Relaxed structures from a DFT study of Ni(EtCp)2 adsorbed on Ni-terminated δ-Ni2Si(100) (axes b < a < c) precovered with 22.9 Ni per nm²

They can include metastable forms and reference structures, such as a clean host or a free molecule. Learned potentials proposed many of the starting structures, and made any amorphous part.

A slab (C14H18Ni109Si36, net moment 14.1 μB), relaxed in rev-vdW-DF2 with the first 48 atoms held:
177
Lattice="13.1821 0 0 -5.6624 11.904 0 0 0 27.5" pbc="T T F"
Ni -0.02 1.707 6
Ni 10.021 3.691 6
Ni 6.881 5.675 6
Ni 3.74 7.659 6
Ni 0.599 9.643 6
Ni -2.542 11.627 6
Ni 4.464 1.849 6.646
Ni 1.323 3.833 6.646
Ni -1.818 5.817 6.646
Ni 8.223 7.801 6.646
Ni 5.083 9.785 6.646
Ni 1.942 11.769 6.646
Si 8.826 1.8 6.872
Si 5.686 3.784 6.872
Si 2.545 5.768 6.872
Si -0.596 7.752 6.872
Si -3.737 9.736 6.872
Si 6.305 11.72 6.872
Si 2.235 1.8 7.232
Si -0.905 3.784 7.232
Si 9.136 5.768 7.232
Si 5.995 7.752 7.232
Si 2.854 9.736 7.232
Si -0.286 11.72 7.232
Ni 11.055 1.849 7.459
Ni 7.914 3.833 7.459
Ni 4.773 5.817 7.459
Ni 1.632 7.801 7.459
Ni -1.508 9.785 7.459
Ni -4.649 11.769 7.459
Ni 6.571 1.707 8.104
Ni 3.43 3.691 8.104
Ni 0.289 5.675 8.104
Ni -2.851 7.659 8.104
Ni 7.19 9.643 8.104
Ni 4.049 11.627 8.104
Ni 3.47 0.277 8.508
Ni 0.33 2.261 8.508
Ni 10.371 4.245 8.508
Ni 7.23 6.229 8.508
Ni 4.09 8.213 8.508
Ni 0.949 10.197 8.508
Ni 12.169 0.135 9.154
Ni 9.028 2.119 9.154
Ni 5.887 4.103 9.154
Ni 2.747 6.087 9.154
Ni -0.394 8.071 9.154
Ni -3.535 10.055 9.154
Si 7.792 0.171 9.359
Si 4.652 2.147 9.363
Si 1.513 4.132 9.361
Si -1.63 6.117 9.363
Si 8.411 8.099 9.365
Si 5.278 10.086 9.359
Si 1.21 0.184 9.744
Si 11.255 2.167 9.738
Si 8.117 4.149 9.745
Si 4.968 6.141 9.749
Si 1.836 8.122 9.71
Si -1.301 10.099 9.751
Ni 5.567 0.113 10.026
Ni 2.424 2.102 10.023
Ni -0.712 4.09 10.011
Ni 9.328 6.068 10.025
Ni 6.182 8.052 10.027
Ni 3.052 10.048 9.992
Ni 6.917 2.252 10.541
Ni 3.771 4.238 10.534
Ni -2.508 8.201 10.537
Ni 7.534 10.189 10.542
Ni 10.059 0.273 10.55
Ni 0.643 6.232 10.554
Ni -0.011 1.747 10.984
Ni 10.053 3.717 10.985
Ni 6.907 5.714 10.975
Ni 3.708 7.709 10.992
Ni 0.66 9.637 10.992
Ni -2.521 11.669 10.971
Ni 4.454 1.836 11.643
Ni 1.31 3.822 11.642
Ni -1.824 5.803 11.644
Ni 8.215 7.787 11.648
Ni 5.079 9.765 11.639
Ni 1.927 11.758 11.639
Si 5.69 3.79 11.846
Si 8.826 1.797 11.87
Si 2.533 5.779 11.86
Si -0.58 7.746 11.85
Si -3.733 9.742 11.851
Si 6.302 11.717 11.869
Ni 7.943 3.877 12.327
Ni 4.795 5.868 12.299
Ni -1.471 9.827 12.29
Ni -4.625 11.814 12.326
Ni 11.068 1.87 12.361
Si -0.876 3.832 12.419
Si 2.876 9.768 12.362
Si 2.277 1.875 12.455
Si 9.187 5.84 12.46
Ni 1.645 7.823 12.514
Si 6.039 7.82 12.459
Si -0.245 11.79 12.454
Ni 3.512 3.826 12.936
Ni -2.764 7.796 12.948
Ni 6.652 1.836 12.953
Ni 0.351 5.777 12.993
Ni 7.27 9.771 12.956
Ni 4.107 11.716 12.96
Ni 3.328 0.061 13.482
Ni 0.194 2.044 13.501
Ni 10.233 4.03 13.502
Ni 7.098 6.01 13.489
Ni 3.967 8.004 13.51
Ni 0.814 9.994 13.511
Ni 12.113 0.051 14.123
Ni 8.977 2.035 14.125
Ni 5.839 4.008 14.1
Ni 2.671 6.016 14.085
Ni -0.44 7.97 14.077
Ni -3.6 9.97 14.105
Ni 7.715 0.092 14.3
Ni 4.588 2.047 14.265
Ni 1.466 4.02 14.272
Ni -1.707 6.027 14.273
Ni 8.35 7.999 14.275
Ni 5.237 9.979 14.307
Ni 3 9.971 14.643
Ni -0.767 4.002 14.725
Ni -1.365 10.014 14.732
Ni 5.493 0.026 14.766
Ni 1.159 0.095 14.796
Ni 2.373 1.996 14.774
Ni 11.207 2.089 14.817
Ni 8.059 4.065 14.798
Ni 4.92 6.038 14.752
Ni 9.257 5.978 14.778
Ni 6.135 7.944 14.774
Ni 1.771 8.063 15.014
Ni 3.682 4.053 15.247
Ni 9.944 0.092 15.27
Ni 6.793 2.086 15.28
Ni -2.62 8.037 15.264
Ni 7.435 10.005 15.283
Ni 0.508 6.007 15.382
C 2.396 7.404 16.811
H 3.483 7.491 16.811
C 1.674 6.133 17.036
H -1.671 8.634 16.959
C 1.462 8.489 17.095
H 2.169 5.176 17.201
H 1.724 9.541 17.202
C 0.32 6.469 17.462
H -0.39 10.684 17.465
C 0.214 7.912 17.572
H -0.422 5.771 17.847
C -1.035 8.651 17.898
H 4.68 5.871 17.978
C -0.845 10.111 18.291
H 6.341 6.268 18.44
H -1.814 10.579 18.514
H -1.612 8.092 18.652
C 5.321 6.146 18.831
H 4.934 8.28 18.808
Ni 1.635 7.344 18.908
H -0.198 10.206 19.177
H 5.331 5.298 19.532
C 4.847 7.432 19.509
C 3.447 7.39 20.052
H 2.924 9.567 20.201
H 3 5.195 20.264
H 5.532 7.672 20.344
C 2.678 6.226 20.392
C 2.636 8.53 20.357
C 1.411 6.643 20.9
C 1.378 8.072 20.865
H 0.609 5.991 21.237
H 0.55 8.7 21.183
